Relaxed structures: NaLi3PtO4

The Li and Pt atoms of NaLi3PtO4 were arranged in different patterns on the sites that they share. All patterns used one cell of 18 atoms with 8 of these sites, and the atoms and the lattice relaxed.

NaLi3PtO4 (Cm), Cm order with 58% unlike pairs, relaxed in r2SCAN:
{"group": "Cm", "cell": {"a": 10.059, "b": 3.766, "c": 6.97, "beta": 129.48}, "sites": [["Li", "2a", 0.1637, 0.5, 0.8504], ["Li", "2a", 0.3331, 0, 0.1396], ["Li", "2a", 0.3375, 0.5, 0.4764], ["Na", "2a", 0.1489, 0, 0.5439], ["O", "2a", 0.0909, 0, 0.8129], ["O", "2a", 0.2369, 0, 0.3095], ["O", "2a", 0.2812, 0.5, 0.6976], ["O", "2a", 0.4009, 0.5, 0.1644], ["Pt", "2a", 0.007, 0, 0.0053]]}

NaLi3PtO4 (Cm), Cm order with 58% unlike pairs, relaxed in PBEsol:
{"group": "Cm", "cell": {"a": 9.997, "b": 3.799, "c": 6.944, "beta": 129.35}, "sites": [["Li", "2a", 0.1646, 0.5, 0.8607], ["Li", "2a", 0.1648, 0, 0.5286], ["Li", "2a", 0.3386, 0, 0.1484], ["Na", "2a", 0.349, 0.5, 0.4535], ["O", "2a", 0.0992, 0, 0.8346], ["O", "2a", 0.2199, 0, 0.3029], ["O", "2a", 0.2621, 0.5, 0.6904], ["O", "2a", 0.4085, 0.5, 0.1861], ["Pt", "2a", 0.4933, 0.5, 0.9949]]}

NaLi3PtO4 (Cm), Cm order with 58% unlike pairs, relaxed in r2SCAN+rVV10:
{"group": "Cm", "cell": {"a": 10.01, "b": 3.752, "c": 6.931, "beta": 129.45}, "sites": [["Li", "2a", 0.1624, 0.5, 0.8497], ["Li", "2a", 0.334, 0, 0.1402], ["Li", "2a", 0.3377, 0.5, 0.474], ["Na", "2a", 0.1492, 0, 0.5444], ["O", "2a", 0.091, 0, 0.8123], ["O", "2a", 0.2378, 0, 0.311], ["O", "2a", 0.2806, 0.5, 0.6968], ["O", "2a", 0.4003, 0.5, 0.1659], ["Pt", "2a", 0.0069, 0, 0.0057]]}

NaLi3PtO4 (P1), Cm order with 54% unlike pairs, relaxed in r2SCAN:
18
Lattice="-3.9979 3.5918 1.6877 3.8536 3.464 1.8166 -3.9746 3.5498 -5.3057" pbc="T T T"
O -1.97 4.335 -3.587
Li -2.788 6.039 -3.484
O -3.162 9.25 -2.235
Na -0.659 5.339 -2.036
O -3.549 6.193 -1.767
Li -3.296 4.102 -1.749
Pt -5.441 6.096 -1.566
Li -2.275 7.686 -1.595
O 0.824 5.679 -0.426
O -1.981 4.356 -0.09
O 0.437 2.622 0.042
Li -2.8 6.06 0.012
Pt -1.455 2.525 0.243
Li 1.711 4.115 0.214
O -1.418 7.519 0.21
Na -0.67 5.36 1.461
Li -3.308 4.123 1.748
O 2.569 3.948 2.019

NaLi3PtO4 (P1), Cm order with 54% unlike pairs, relaxed in PBEsol:
18
Lattice="-3.9769 3.5585 1.7333 3.8692 3.4981 1.8098 -3.9072 3.4927 -5.2873" pbc="T T T"
O -1.905 4.294 -3.545
Li -2.742 5.989 -3.472
O -3.078 9.218 -2.2
Na -0.583 5.288 -2.025
O -3.485 6.182 -1.762
Li -3.228 4.062 -1.707
Li -2.199 7.652 -1.564
Pt -5.377 6.013 -1.495
O 0.864 5.693 -0.423
O 0.457 2.656 0.015
O -1.94 4.327 -0.034
Li -2.777 6.022 0.039
Li 1.744 4.126 0.212
Pt -1.435 2.487 0.282
O -1.35 7.508 0.251
Na -0.618 5.321 1.485
Li -3.263 4.095 1.804
O 2.592 3.982 2.028

NaLi3PtO4 (P1), Cm order with 54% unlike pairs, relaxed in r2SCAN+rVV10:
18
Lattice="-3.9883 3.5753 1.6711 3.8487 3.4531 1.7985 -3.9648 3.5372 -5.2603" pbc="T T T"
O -1.971 4.321 -3.558
Li -2.78 6.019 -3.46
O -3.155 9.21 -2.213
Na -0.657 5.323 -2.019
O -3.539 6.183 -1.758
Li -3.281 4.089 -1.738
Pt -5.429 6.066 -1.555
Li -2.263 7.653 -1.581
O 0.822 5.654 -0.419
O -1.983 4.34 -0.092
O 0.438 2.626 0.037
Li -2.792 6.038 0.006
Pt -1.453 2.509 0.239
Li 1.713 4.097 0.214
O -1.4 7.483 0.204
Na -0.669 5.342 1.446
Li -3.293 4.108 1.727
O 2.576 3.927 1.998

NaLi3PtO4 (P1), relaxed in PBEsol:
18
Lattice="-3.4897 3.1521 2.4773 3.321 3.0481 2.3315 -3.3524 3.078 -7.0092" pbc="T T T"
Li -2.545 4.996 -5.173
O -4.787 5.2 -5.184
Na -0.747 4.627 -2.409
O -4.373 7.424 -2.162
O -1.125 2.411 -2.114
Li -3.538 3.33 -1.972
Li -2.52 6.972 -1.856
O -2.784 5.058 -1.734
Li -4.607 5.63 -1.707
O 0.689 1.709 -0.254
Pt -1.391 2.434 -0.084
Li 1.144 3.791 -0.072
O -0.804 4.337 0.093
Pt -2.678 4.939 0.212
O -2.09 6.896 0.308
O 1.382 3.676 1.927
Na -0.716 4.051 2.635
Li -0.269 6.059 4.485

NaLi3PtO4 (P1), relaxed in r2SCAN+rVV10:
18
Lattice="-3.4554 3.1623 2.4162 3.3159 3.0644 2.3043 -3.3628 3.0994 -6.912" pbc="T T T"
O -4.754 5.264 -5.06
Li -2.573 5.048 -4.994
Na -0.714 4.611 -2.359
O -4.35 7.45 -2.161
O -1.16 2.414 -2.114
Li -3.483 3.322 -2.037
Li -2.501 6.978 -1.911
O -2.762 5.065 -1.781
Li -4.576 5.641 -1.773
O 0.642 1.749 -0.226
Pt -1.378 2.451 -0.067
Li 1.135 3.81 -0.047
O -0.786 4.381 0.079
Pt -2.678 4.962 0.168
O -2.048 6.893 0.27
O 1.39 3.697 1.953
Na -0.725 4.146 2.538
Li -0.246 6.083 4.463

NaLi3PtO4 (P1), Cm order with 38% unlike pairs, relaxed in r2SCAN:
18
Lattice="-4.2938 3.0477 1.4824 4.3889 2.8845 1.8348 -4.6705 3.5668 -6.1844" pbc="T T T"
Li -4.498 5.529 -4.67
O -6.438 5.806 -4.577
O -3.999 5.132 -2.797
Pt -3.166 6.969 -2.756
Li -5.934 5.296 -2.69
Li -3.62 3.347 -2.534
O -1.956 2.499 -2.226
O -4.605 8.151 -2.15
Na -1.456 4.691 -1.688
Li -4.31 5.269 -0.836
O -2.703 6.563 -0.844
O 0.484 1.825 -0.446
Pt 1.316 3.662 -0.405
Li -1.452 1.989 -0.339
O -0.123 4.844 0.201
Li -3.432 3.088 1.299
O 1.779 3.256 1.507
Na -1.267 4.431 2.146

NaLi3PtO4 (P1), Cm order with 38% unlike pairs, relaxed in PBEsol:
18
Lattice="-4.4167 3.0156 1.4528 4.4731 2.7927 1.8044 -4.8063 3.5787 -6.1685" pbc="T T T"
Li -4.693 5.431 -4.705
O -6.629 5.777 -4.598
O -4.197 5.088 -2.844
Pt -3.336 6.887 -2.785
Li -6.132 5.239 -2.727
Li -3.665 3.345 -2.597
O -2.018 2.479 -2.24
O -4.684 8.139 -2.107
Na -1.453 4.662 -1.638
Li -4.499 5.149 -0.895
O -2.851 6.45 -0.887
O 0.415 1.791 -0.486
Li -1.521 1.942 -0.369
Pt 1.276 3.589 -0.427
O -0.073 4.842 0.251
Li -3.47 3.063 1.214
O 1.761 3.153 1.471
Na -1.258 4.381 2.172

NaLi3PtO4 (P1), Cm order with 38% unlike pairs, relaxed in r2SCAN+rVV10:
18
Lattice="-4.2236 3.0293 1.4651 4.3373 2.8897 1.825 -4.6007 3.5704 -6.1827" pbc="T T T"
Li -4.41 5.515 -4.68
O -6.333 5.801 -4.586
O -3.908 5.123 -2.815
Pt -3.101 6.968 -2.77
Li -5.835 5.295 -2.705
Li -3.585 3.334 -2.567
O -1.921 2.501 -2.227
O -4.532 8.154 -2.153
Na -1.444 4.677 -1.688
Li -4.221 5.245 -0.856
O -2.636 6.56 -0.865
O 0.504 1.823 -0.456
Pt 1.311 3.668 -0.411
Li -1.423 1.995 -0.346
O -0.12 4.854 0.206
Li -3.396 3.063 1.256
O 1.776 3.26 1.494
Na -1.256 4.406 2.136
